Relaxed structures from a DFT study of these cases:
- a C vacancy near the interface of SiO2 on the polar faces of 4H-SiC
- a C vacancy with 4 N in place of 4 Si beside it near the interface of SiO2 on the polar faces of 4H-SiC

They can include metastable forms and reference structures, such as a clean host or a free molecule. Learned potentials proposed many of the starting structures, and made any amorphous part.

A periodic cell (C90H8N4O63Si116, charge +3, net moment 1 μB), relaxed in r2SCAN:
281
Lattice="11.0972 0 0 -0.4268 11.089 0 -0.8096 0.6209 25.9901" pbc="T T T"
C 4.05 4.637 0.528
C 4.926 1.633 0.667
C 6.147 6.868 0.73
C 3.159 7.629 0.654
C 8.266 9.031 0.725
C 10.838 0.117 0.79
C 7.952 1.045 0.762
C 1.873 2.385 0.79
C 10.002 3.054 0.821
C 7.024 3.896 0.811
C 0.963 5.306 0.762
C 9.178 6.073 0.85
C 0.175 8.292 0.844
C 5.295 9.817 0.812
C 2.306 10.564 0.787
Si 3.618 2.901 1.232
Si 2.747 5.857 1.185
Si 5.726 5.137 1.304
Si 4.865 8.086 1.35
Si 7.027 10.323 1.279
Si 1.444 0.662 1.393
Si 6.585 2.179 1.356
Si 0.593 3.583 1.406
Si 8.731 4.322 1.413
Si 7.843 7.327 1.37
Si 1.888 8.822 1.363
Si 9.971 9.504 1.394
Si 4.023 11.045 1.369
Si 9.624 1.368 1.516
Si -0.232 6.588 1.468
C 3.61 2.9 3.189
C 5.72 5.12 3.228
C 2.746 5.847 3.172
C 7.025 10.314 3.22
C 1.453 0.669 3.292
C 6.583 2.157 3.265
C 0.61 3.61 3.308
C 8.726 4.36 3.307
C -0.226 6.571 3.337
C 7.866 7.322 3.272
C 4.868 8.077 3.258
C 1.897 8.808 3.275
C 9.99 9.524 3.295
C 4.024 11.04 3.271
C 9.588 1.391 3.37
Si 3.166 1.18 3.846
Si 5.3 3.399 3.833
Si 2.333 4.128 3.831
Si 6.165 0.43 3.856
Si 0.197 1.894 3.949
Si 8.286 2.636 3.906
Si 10.436 4.844 3.928
Si 7.428 5.599 3.881
Si 4.443 6.347 3.854
Si 1.492 7.074 3.886
Si 9.574 7.806 3.914
Si 6.583 8.577 3.859
Si 3.597 9.312 3.883
Si 0.607 10.027 3.905
Si 8.714 10.751 3.921
C 6.161 0.424 5.779
C 3.164 1.178 5.785
C 0.185 1.89 5.846
C 8.274 2.632 5.823
C 5.3 3.392 5.771
C 2.342 4.119 5.788
C 10.434 4.839 5.832
C 7.43 5.595 5.799
C 4.455 6.351 5.791
C 1.497 7.072 5.804
C 9.578 7.807 5.809
C 6.581 8.576 5.778
C 3.601 9.321 5.816
C 0.614 10.033 5.822
C 8.706 10.755 5.82
Si 6.556 2.142 6.339
Si 3.613 2.883 6.31
Si 4.03 11.054 6.347
Si 1.465 0.665 6.441
Si 9.556 1.388 6.422
Si 0.636 3.615 6.419
Si 8.71 4.359 6.415
Si 5.725 5.117 6.402
Si 2.767 5.841 6.423
Si -0.222 6.579 6.406
Si 7.857 7.336 6.391
Si 4.884 8.087 6.415
Si 1.901 8.806 6.433
Si 9.997 9.531 6.428
Si 7.003 10.281 6.431
C 9.514 1.4 8.304
C 6.314 2.086 8.334
N 3.781 2.715 8.303
C 0.71 3.6 8.309
C 8.693 4.316 8.325
C 5.71 5.083 8.345
C 2.784 5.77 8.333
C -0.214 6.578 8.286
C 7.842 7.34 8.273
C 4.868 8.127 8.322
C 1.939 8.827 8.335
C 9.998 9.547 8.317
C 4.504 0.216 8.355
C 1.494 0.684 8.369
C 6.982 10.304 8.356
C 4.891 1.64 8.469
Si 10.057 3.086 8.89
Si 6.941 3.799 8.906
Si 9.142 6.124 8.862
Si 6.145 6.858 8.931
Si 0.194 8.32 8.94
Si 8.273 9.064 8.942
Si -0.689 11.275 8.947
Si 7.782 0.942 8.98
Si 1.984 2.376 9.009
Si 4.045 4.522 9.002
Si 1.052 5.342 8.957
Si 3.196 7.552 8.966
Si 5.269 9.883 9.004
Si 2.39 10.577 8.998
C 10.071 3.103 10.739
C 9.126 6.135 10.703
N 7.016 3.684 10.777
C 6.129 6.755 10.806
C 0.168 8.319 10.818
C 8.213 9.11 10.826
C -0.614 11.31 10.819
C 7.772 1.116 10.91
C 2.092 2.529 10.933
C 3.94 4.395 10.932
C 1.032 5.358 10.851
C 3.179 7.527 10.853
C 2.539 10.499 10.926
C 5.109 9.864 10.952
Si 8.776 4.362 11.134
Si 1.593 0.705 11.441
Si 5.725 4.995 11.428
Si -0.274 6.58 11.44
Si 7.838 7.315 11.435
Si 9.993 9.577 11.434
Si 9.613 1.454 11.509
Si 0.621 3.649 11.503
Si 2.737 5.819 11.503
Si 4.862 8.032 11.519
Si 1.897 8.774 11.46
Si 6.913 10.371 11.495
C 6.954 2.238 11.559
N 3.408 3.072 11.591
N 3.946 10.686 11.584
C 8.713 4.356 12.838
C 6.629 2.206 13.055
C 3.996 10.921 13.138
C 1.453 0.68 13.247
C 3.516 2.957 13.183
C 5.814 5.075 13.24
C -0.308 6.544 13.326
C 7.876 7.282 13.311
C 1.857 8.784 13.309
C 9.998 9.577 13.286
C 7.007 10.296 13.345
C 0.539 3.639 13.418
C 2.765 5.862 13.381
C 4.91 8.038 13.43
C 9.58 1.47 13.455
Si 6.132 0.459 13.79
Si 3.167 1.144 13.779
Si 5.307 3.384 13.761
Si 7.617 5.451 13.823
Si 8.346 2.894 13.884
Si 10.173 4.808 13.878
Si 4.538 6.281 13.934
Si 1.398 7.074 13.939
Si 9.577 7.832 13.877
Si 0.613 10.049 13.894
Si 0.237 1.888 14.018
Si 2.219 4.201 14.038
Si 6.644 8.54 14.004
Si 3.538 9.195 14.036
Si 8.715 10.797 13.959
C 8.681 4.415 15.163
O 5.957 0.633 15.393
O 3.048 1.042 15.424
O 5.396 3.487 15.403
H 1.233 7.145 15.384
O 4.835 6.072 15.525
O 9.534 7.971 15.494
O 0.719 10.245 15.519
O 0.521 1.687 15.65
O 1.968 4.447 15.646
O 6.997 8.59 15.616
O 3.329 8.936 15.645
O 8.725 10.551 15.576
Si 1.649 0.571 16.181
H 8.654 4.44 16.248
Si 8.496 9.043 16.165
Si 5.179 4.752 16.428
Si 6.174 0.79 17.014
O 2.503 6.694 17.042
H 10.441 1.749 17.138
Si 2.414 5.083 17.095
Si 3.079 8.213 17.114
O 7.437 1.778 17.231
O 3.879 4.44 17.325
O 6.313 5.082 17.514
O 6.019 10.397 17.633
O 4.864 1.478 17.686
O 8.828 9.004 17.71
O 4.538 8.168 17.775
O 1.368 11.501 17.77
O 9.983 1.453 17.933
O 2.042 9.045 18.028
Si 8.583 2.126 18.341
O 1.522 4.572 18.332
O 8.752 3.749 18.449
Si 5.615 9.091 18.536
O 8.982 6.476 18.629
Si 8.437 7.984 18.909
O 6.823 8.087 18.917
Si 1.509 10.304 18.909
Si 4.546 2.204 19.119
Si 5.904 4.995 19.137
O 2.984 2.584 19.276
O 5.479 3.468 19.396
Si 8.724 5.065 19.411
H 4.859 5.947 19.499
O 0.081 10.065 19.616
O 8.113 1.448 19.736
Si 1.881 3.687 19.668
O 4.984 9.615 19.908
O 7.234 5.236 20.019
O 2.564 10.594 20.118
O 0.517 2.985 20.185
O 4.975 1.156 20.256
O 9.089 8.563 20.252
O 9.791 4.858 20.598
Si 4.108 10.747 20.629
Si -0.99 9.704 20.783
O 2.422 4.639 20.892
Si 8.643 1.16 21.238
Si -0.539 3.594 21.272
O 9.232 10.98 21.26
O 9.494 2.468 21.703
O 1.052 6.701 21.773
O -0.214 9.044 22.051
O 7.343 0.92 22.2
Si 1.628 5.238 22.181
O 4.535 10.64 22.191
O 0.373 4.22 22.485
Si 0.195 7.66 22.754
Si 5.617 11.504 23.051
O 9.969 6.825 23.234
O 2.506 5.479 23.53
O 5.196 1.534 23.832
O 8.821 4.486 24.145
O 1.136 7.941 24.059
O 9.752 2.046 24.343
O 4.144 3.703 24.264
O 5.068 5.996 24.343
O 3.932 8.196 24.301
O 6.68 8.238 24.317
O 6.153 10.649 24.311
O 2.6 1.609 24.406
O 2.397 10.137 24.374
O 8.706 10.378 24.363
O -0.01 11.243 24.364
Si 9.594 5.901 24.494
Si 3.67 5.173 24.61
Si 4.076 2.198 24.752
Si 5.313 7.519 24.838
Si 2.433 8.574 24.776
Si 7.308 9.673 24.846
Si 1.49 11.333 24.921
Si 9.62 11.636 24.899
Si 8.787 3.137 25.065
O -0.096 5.666 25.326
O 7.431 2.153 25.36
O 8.567 6.79 25.399
H 0.974 3.019 25.685
H 6.248 4.51 25.705
H -0.652 8.857 25.737
H 4.456 10.446 25.707

A periodic cell (C90H8N4O63Si116, charge +3, net moment 1 μB), relaxed in r2SCAN:
281
Lattice="11.0972 0 0 -0.4268 11.089 0 -0.8096 0.6209 25.9901" pbc="T T T"
C 4.053 4.637 0.522
C 3.162 7.629 0.647
C 4.927 1.634 0.657
C 6.15 6.867 0.722
C 8.269 9.03 0.718
C 10.84 0.115 0.78
C 7.954 1.044 0.753
C 1.874 2.385 0.781
C 10.004 3.054 0.812
C 7.027 3.897 0.8
C 0.966 5.305 0.758
C 9.18 6.073 0.845
C 0.176 8.291 0.837
C 5.298 9.816 0.802
C 2.307 10.563 0.777
Si 3.619 2.9 1.231
Si 2.75 5.857 1.182
Si 6.587 2.179 1.349
Si 5.729 5.136 1.301
Si 4.869 8.086 1.345
Si 7.028 10.323 1.273
Si 1.446 0.662 1.387
Si 0.596 3.581 1.402
Si 8.732 4.322 1.407
Si 7.845 7.326 1.367
Si 1.889 8.822 1.358
Si 9.974 9.504 1.389
Si 4.025 11.044 1.363
Si 9.626 1.367 1.509
Si -0.23 6.587 1.464
C 6.587 2.156 3.25
C 3.611 2.9 3.175
C 5.723 5.119 3.219
C 2.749 5.847 3.164
C 4.871 8.075 3.25
C 7.028 10.313 3.21
C 1.455 0.669 3.282
C 0.611 3.609 3.3
C 8.728 4.361 3.298
C -0.225 6.571 3.333
C 7.867 7.322 3.269
C 1.898 8.808 3.266
C 9.992 9.525 3.291
C 4.027 11.038 3.255
C 9.592 1.39 3.362
Si 6.164 0.432 3.849
Si 3.172 1.18 3.845
Si 5.301 3.394 3.832
Si 2.337 4.126 3.832
Si 4.447 6.344 3.848
Si 0.203 1.893 3.942
Si 8.288 2.635 3.899
Si 10.438 4.842 3.921
Si 7.429 5.597 3.874
Si 1.496 7.074 3.878
Si 9.575 7.807 3.908
Si 6.584 8.579 3.852
Si 3.6 9.312 3.876
Si 0.612 10.03 3.898
Si 8.714 10.752 3.913
C 5.305 3.392 5.744
C 6.163 0.424 5.754
C 3.169 1.174 5.758
C 0.191 1.89 5.845
C 8.28 2.633 5.807
C 2.345 4.12 5.768
C 10.435 4.841 5.831
C 7.433 5.597 5.798
C 4.46 6.348 5.791
C 1.499 7.074 5.801
C 9.578 7.809 5.807
C 6.582 8.578 5.777
C 3.604 9.317 5.796
C 0.615 10.033 5.819
C 8.707 10.757 5.818
Si 6.553 2.142 6.347
Si 1.485 0.669 6.432
Si 9.559 1.396 6.404
Si 3.621 2.876 6.366
Si 0.65 3.619 6.408
Si 8.71 4.354 6.399
Si 5.725 5.1 6.393
Si 2.768 5.831 6.412
Si -0.219 6.581 6.394
Si 7.855 7.339 6.38
Si 4.879 8.088 6.399
Si 1.91 8.809 6.417
Si 9.999 9.536 6.417
Si 6.994 10.294 6.415
Si 4.032 11.055 6.364
C 9.519 1.406 8.302
C 6.348 2.08 8.261
C 3.781 2.719 8.281
C 0.703 3.605 8.311
C 8.694 4.317 8.334
C 2.784 5.784 8.336
C -0.215 6.584 8.286
C 7.841 7.349 8.273
C 4.869 8.125 8.323
C 1.942 8.832 8.335
C 9.992 9.549 8.319
C 4.085 11.262 8.278
C 1.487 0.675 8.385
C 5.724 5.09 8.364
C 6.978 10.315 8.367
N 4.888 1.656 8.642
Si 9.14 6.13 8.842
Si 7.772 0.975 8.939
Si 10.068 3.092 8.866
Si 6.935 3.768 8.867
Si 1.056 5.343 8.936
Si 6.145 6.855 8.914
Si 3.192 7.548 8.944
Si 0.197 8.329 8.919
Si 8.267 9.073 8.927
Si -0.686 11.279 8.927
Si 2.028 2.387 8.983
Si 4.036 4.484 8.978
Si 5.242 9.897 8.972
Si 2.421 10.589 8.968
C 10.072 3.104 10.734
C 9.12 6.145 10.695
N 6.982 3.622 10.816
C 6.123 6.763 10.807
C 0.164 8.331 10.815
C 8.202 9.118 10.827
C -0.638 11.315 10.82
C 7.716 1.142 10.911
C 1.029 5.361 10.852
C 3.176 7.538 10.854
C 2.546 10.524 10.932
C 2.083 2.529 10.952
C 3.933 4.406 10.951
C 5.097 9.891 10.952
Si 8.795 4.373 11.113
Si 1.573 0.722 11.444
Si 5.7 5 11.428
Si -0.276 6.586 11.427
Si 7.83 7.322 11.425
Si 9.98 9.58 11.427
Si 9.623 1.471 11.508
Si 0.617 3.655 11.502
Si 2.728 5.829 11.503
Si 4.855 8.027 11.516
Si 1.886 8.771 11.457
Si 6.908 10.373 11.5
C 7.001 2.277 11.565
N 3.333 3.139 11.634
N 3.911 10.614 11.619
C 8.707 4.366 12.822
C 6.595 2.199 12.999
C 3.984 10.929 13.112
C 3.507 2.963 13.165
C 5.808 5.089 13.242
C 1.43 0.682 13.253
C -0.317 6.551 13.323
C 7.869 7.286 13.309
C 1.847 8.791 13.311
C 9.988 9.581 13.285
C 7.003 10.293 13.349
C 0.526 3.645 13.425
C 2.754 5.872 13.392
C 4.902 8.047 13.434
C 9.56 1.474 13.456
Si 6.134 0.447 13.782
Si 3.137 1.147 13.78
Si 5.296 3.409 13.757
Si 7.605 5.463 13.812
Si 8.367 2.917 13.875
Si 10.166 4.822 13.871
Si 4.528 6.288 13.941
Si 1.383 7.08 13.948
Si 9.568 7.838 13.876
Si 0.596 10.052 13.901
Si 0.227 1.896 14.029
Si 6.64 8.538 14.01
Si 3.519 9.174 14.047
Si 8.708 10.792 13.964
Si 2.195 4.22 14.054
C 8.656 4.421 15.154
O 5.947 0.654 15.375
O 3.039 1.038 15.421
O 5.389 3.49 15.395
H 1.212 7.162 15.391
O 4.831 6.078 15.529
O 9.528 7.972 15.494
O 0.706 10.246 15.525
O 6.994 8.589 15.62
O 8.718 10.552 15.58
O 0.516 1.692 15.657
O 1.95 4.452 15.658
O 3.318 8.947 15.652
Si 1.639 0.57 16.19
H 8.619 4.425 16.24
Si 8.494 9.043 16.172
Si 5.174 4.756 16.431
Si 6.169 0.797 17.008
O 2.496 6.699 17.04
Si 2.406 5.088 17.108
Si 3.073 8.217 17.126
O 7.439 1.776 17.217
H 10.457 1.788 17.16
O 3.871 4.441 17.318
O 6.312 5.081 17.51
O 6.005 10.398 17.612
O 4.86 1.49 17.672
O 8.83 9.006 17.713
O 4.539 8.165 17.765
O 1.366 11.502 17.775
O 9.979 1.456 17.927
O 2.04 9.05 18.036
Si 8.58 2.126 18.34
O 1.518 4.577 18.342
O 8.746 3.752 18.434
Si 5.611 9.095 18.529
O 8.977 6.478 18.62
Si 8.435 7.984 18.913
O 6.82 8.094 18.907
Si 1.502 10.307 18.923
Si 4.544 2.205 19.114
Si 5.907 4.994 19.138
O 2.984 2.591 19.266
O 5.482 3.466 19.385
Si 8.728 5.064 19.406
H 4.861 5.946 19.495
O 0.071 10.064 19.614
O 8.106 1.445 19.728
Si 1.881 3.688 19.678
O 4.97 9.617 19.894
O 7.238 5.236 20.015
O 2.558 10.601 20.125
O 4.976 1.152 20.24
O 0.519 2.978 20.184
O 9.084 8.561 20.255
O 9.801 4.855 20.582
Si 4.105 10.749 20.633
Si -0.995 9.702 20.791
O 2.425 4.64 20.894
Si 8.636 1.16 21.237
Si -0.536 3.593 21.272
O 9.225 10.981 21.252
O 9.488 2.471 21.687
O 1.048 6.699 21.765
O -0.214 9.042 22.048
O 7.334 0.923 22.188
Si 1.63 5.242 22.187
O 4.539 10.641 22.186
O 0.375 4.218 22.48
Si 0.196 7.656 22.757
Si 5.617 11.507 23.056
O 9.968 6.822 23.227
O 2.507 5.486 23.529
O 5.192 1.54 23.821
O 8.828 4.483 24.133
O 1.14 7.939 24.052
O 4.135 3.703 24.248
O 9.753 2.044 24.33
O 5.068 5.997 24.332
O 3.934 8.196 24.291
O 6.679 8.241 24.304
O 6.157 10.65 24.306
O 2.6 1.606 24.392
O 2.395 10.136 24.36
O 8.706 10.378 24.351
O -0.01 11.242 24.351
Si 9.593 5.9 24.493
Si 3.671 5.174 24.612
Si 4.072 2.201 24.749
Si 5.315 7.519 24.833
Si 2.437 8.575 24.775
Si 7.312 9.671 24.842
Si 1.49 11.332 24.915
Si 9.621 11.635 24.894
Si 8.79 3.135 25.059
O 7.436 2.15 25.348
O -0.095 5.673 25.319
O 8.562 6.788 25.392
H 0.974 3.019 25.676
H 6.252 4.513 25.695
H -0.654 8.856 25.731
H 4.458 10.442 25.698

A periodic cell (C90H8N4O63Si116, charge +4), relaxed in r2SCAN:
281
Lattice="11.0972 0 0 -0.4268 11.089 0 -0.8096 0.6209 25.9901" pbc="T T T"
C 4.048 4.658 0.51
C 3.158 7.654 0.635
C 4.923 1.655 0.654
C 0.959 5.327 0.738
C 6.145 6.89 0.714
C 8.267 9.052 0.716
C 10.838 0.139 0.779
C 7.948 1.067 0.75
C 1.87 2.408 0.773
C 9.996 3.075 0.802
C 7.02 3.919 0.795
C 9.175 6.095 0.83
C 0.173 8.317 0.824
C 5.291 9.842 0.799
C 2.304 10.589 0.772
Si 3.614 2.924 1.215
Si 2.742 5.881 1.159
Si 6.58 2.203 1.34
Si 5.72 5.158 1.287
Si 4.863 8.109 1.327
Si 1.887 8.847 1.341
Si 7.025 10.345 1.257
Si 1.444 0.687 1.379
Si 0.588 3.604 1.383
Si 8.726 4.344 1.391
Si -0.235 6.612 1.442
Si 7.841 7.348 1.352
Si 9.971 9.527 1.379
Si 4.019 11.071 1.354
Si 9.623 1.39 1.498
C 2.736 5.875 3.142
C 3.6 2.929 3.175
C 5.711 5.141 3.214
C 4.866 8.102 3.238
C 7.026 10.334 3.205
C 1.453 0.697 3.285
C 6.578 2.183 3.256
C 0.601 3.633 3.284
C 8.721 4.385 3.286
C -0.231 6.599 3.313
C 7.862 7.345 3.256
C 1.894 8.836 3.256
C 9.99 9.549 3.284
C 4.021 11.068 3.263
C 9.587 1.413 3.357
Si 6.168 0.451 3.826
Si 3.164 1.218 3.843
Si 5.284 3.421 3.825
Si 2.319 4.161 3.814
Si 4.43 6.371 3.824
Si 6.581 8.597 3.837
Si 0.196 1.922 3.934
Si 8.287 2.66 3.878
Si 10.433 4.872 3.897
Si 7.421 5.622 3.856
Si 1.486 7.103 3.859
Si 9.57 7.83 3.893
Si 3.594 9.334 3.854
Si 0.607 10.055 3.889
Si 8.714 10.773 3.903
C 2.318 4.162 5.741
C 6.173 0.44 5.76
C 3.169 1.22 5.797
C 0.184 1.916 5.843
C 8.28 2.653 5.807
C 5.277 3.41 5.775
C 10.427 4.874 5.797
C 7.42 5.617 5.773
C 4.438 6.379 5.756
C 1.486 7.113 5.781
C 9.572 7.832 5.794
C 6.579 8.594 5.768
C 3.602 9.343 5.798
C 0.614 10.062 5.811
C 8.708 10.774 5.814
Si 6.558 2.169 6.26
Si 4.035 11.076 6.267
Si 1.475 0.691 6.43
Si 9.559 1.405 6.403
Si 3.567 2.949 6.392
Si 0.624 3.656 6.396
Si 8.713 4.392 6.376
Si 5.705 5.144 6.361
Si 2.746 5.875 6.394
Si -0.226 6.608 6.38
Si 7.856 7.348 6.37
Si 4.88 8.098 6.384
Si 1.898 8.838 6.414
Si 10.003 9.55 6.411
Si 7.012 10.291 6.41
N 3.491 3.014 8.197
C 9.544 1.404 8.315
C 0.64 3.642 8.295
C 8.696 4.34 8.27
C 5.663 5.096 8.268
C 2.75 5.857 8.312
C -0.219 6.613 8.268
C 7.843 7.339 8.262
C 4.871 8.11 8.303
C 1.953 8.872 8.329
C 10.016 9.563 8.314
C 1.538 0.721 8.367
C 6.42 2.044 8.361
C 7.009 10.288 8.374
C 4.172 11.233 8.362
C 5.314 1.274 8.511
Si 9.152 6.132 8.845
Si 1.98 2.474 8.948
Si 10.038 3.12 8.869
Si 6.955 3.921 8.869
Si 3.967 4.552 8.927
Si 1.036 5.372 8.927
Si 6.142 6.84 8.909
Si 3.182 7.573 8.949
Si 0.211 8.337 8.925
Si 8.307 9.04 8.932
Si -0.643 11.284 8.939
Si 7.877 0.892 8.989
Si 5.333 9.774 9.032
Si 2.402 10.589 9.011
N 7.048 4.043 10.579
C 10.047 3.096 10.727
C 9.162 6.134 10.696
C 1.035 5.355 10.834
C 6.122 6.793 10.796
C 3.187 7.521 10.845
C 0.196 8.32 10.811
C 8.255 9.058 10.83
C -0.596 11.297 10.823
C 2.093 2.53 10.904
C 3.947 4.414 10.888
C 2.574 10.493 10.93
C 7.795 0.986 10.986
C 5.133 9.817 10.973
Si 8.718 4.373 11.09
Si 5.758 5.004 11.341
Si 1.625 0.719 11.427
Si -0.257 6.576 11.418
Si 7.853 7.268 11.423
Si 10.024 9.554 11.437
Si 9.707 1.458 11.546
Si 0.623 3.645 11.472
Si 2.747 5.8 11.475
Si 4.864 7.995 11.523
Si 1.919 8.761 11.458
Si 6.932 10.19 11.543
N 3.406 3.078 11.558
N 3.987 10.662 11.608
C 7.062 1.689 11.897
C 8.719 4.298 12.813
C 6.63 2.024 13.11
C 3.541 2.912 13.121
C 1.475 0.647 13.238
C 5.846 5.001 13.188
C 3.999 10.844 13.159
C -0.294 6.514 13.313
C 7.894 7.221 13.312
C 1.866 8.741 13.311
C 10.017 9.539 13.291
C 0.557 3.605 13.399
C 2.779 5.824 13.362
C 4.923 7.973 13.44
C 7.023 10.2 13.381
C 9.613 1.423 13.481
Si 5.291 3.35 13.739
Si 3.183 1.1 13.774
Si 10.199 4.783 13.838
Si 7.626 5.393 13.805
Si 8.471 2.884 13.924
Si 4.554 6.207 13.917
Si 1.412 7.028 13.938
Si 9.592 7.789 13.881
Si 0.635 10.016 13.896
Si 5.668 11.332 13.908
Si 0.285 1.861 14.032
Si 2.234 4.174 14.023
Si 6.659 8.437 14.037
Si 8.743 10.732 13.988
Si 3.535 9.109 14.056
C 8.704 4.38 15.164
O 3.079 1.017 15.416
O 5.418 3.405 15.368
H 1.252 7.094 15.384
O 5.954 0.478 15.478
O 4.865 5.983 15.502
O 9.549 7.924 15.498
O 0.744 10.223 15.516
O 1.98 4.409 15.627
O 7.008 8.511 15.643
O 8.728 10.49 15.597
O 0.568 1.668 15.656
O 3.337 8.874 15.66
Si 1.685 0.54 16.191
H 8.695 4.404 16.25
Si 8.507 8.978 16.191
Si 5.196 4.668 16.418
O 2.535 6.632 17.045
Si 6.198 0.709 17.097
Si 2.431 5.02 17.091
Si 3.098 8.155 17.14
O 7.457 1.713 17.229
H -0.573 1.796 17.224
O 3.889 4.351 17.294
O 6.332 4.988 17.499
O 4.878 1.416 17.713
O 8.83 8.944 17.732
O 6.06 10.332 17.725
O 4.564 8.114 17.783
O 1.409 11.457 17.772
O 10.001 1.4 17.928
O 2.059 8.993 18.041
Si 8.605 2.08 18.342
O 1.537 4.501 18.318
O 8.779 3.704 18.42
O 9 6.424 18.623
Si 5.626 9.013 18.598
Si 8.453 7.923 18.938
Si 1.521 10.257 18.921
O 6.837 8.014 18.965
Si 4.555 2.142 19.149
Si 5.923 4.925 19.131
O 2.999 2.534 19.296
O 5.495 3.404 19.406
Si 8.747 5.01 19.402
H 4.876 5.884 19.466
O 0.079 10.034 19.595
O 8.116 1.415 19.731
Si 1.892 3.639 19.676
O 7.255 5.171 20.004
O 4.959 9.52 19.956
O 2.563 10.546 20.137
O 0.531 2.932 20.188
O 4.992 1.082 20.267
O 9.119 8.505 20.268
O 9.811 4.805 20.585
Si 4.105 10.682 20.662
Si -0.978 9.672 20.78
O 2.424 4.615 20.88
Si 8.644 1.123 21.237
O 9.225 10.938 21.242
Si -0.523 3.548 21.276
O 9.504 2.425 21.697
O 1.05 6.678 21.756
O -0.18 9.041 22.043
O 7.338 0.891 22.189
Si 1.631 5.218 22.171
O 4.537 10.599 22.22
O 0.385 4.189 22.48
Si 0.21 7.648 22.742
Si 5.614 11.496 23.055
O 9.97 6.831 23.213
O 2.51 5.469 23.514
O 5.186 1.542 23.804
O 1.152 7.929 24.043
O 8.808 4.504 24.125
O 9.738 2.065 24.331
O 4.173 3.721 24.257
O 5.067 6.022 24.324
O 3.937 8.227 24.286
O 6.682 8.261 24.3
O 6.155 10.676 24.334
O -0.014 11.276 24.347
O 2.602 1.634 24.39
O 2.38 10.155 24.351
O 8.709 10.395 24.351
Si 9.585 5.915 24.475
Si 3.677 5.187 24.595
Si 4.08 2.215 24.735
Si 5.314 7.543 24.82
Si 2.434 8.594 24.758
Si 7.315 9.689 24.838
Si 1.487 11.359 24.903
Si 9.617 11.659 24.887
Si 8.773 3.157 25.049
O 7.416 2.178 25.348
O -0.105 5.676 25.306
O 8.563 6.812 25.38
H 0.973 3.038 25.667
H 6.239 4.529 25.689
H -0.656 8.888 25.717
H 4.448 10.474 25.695
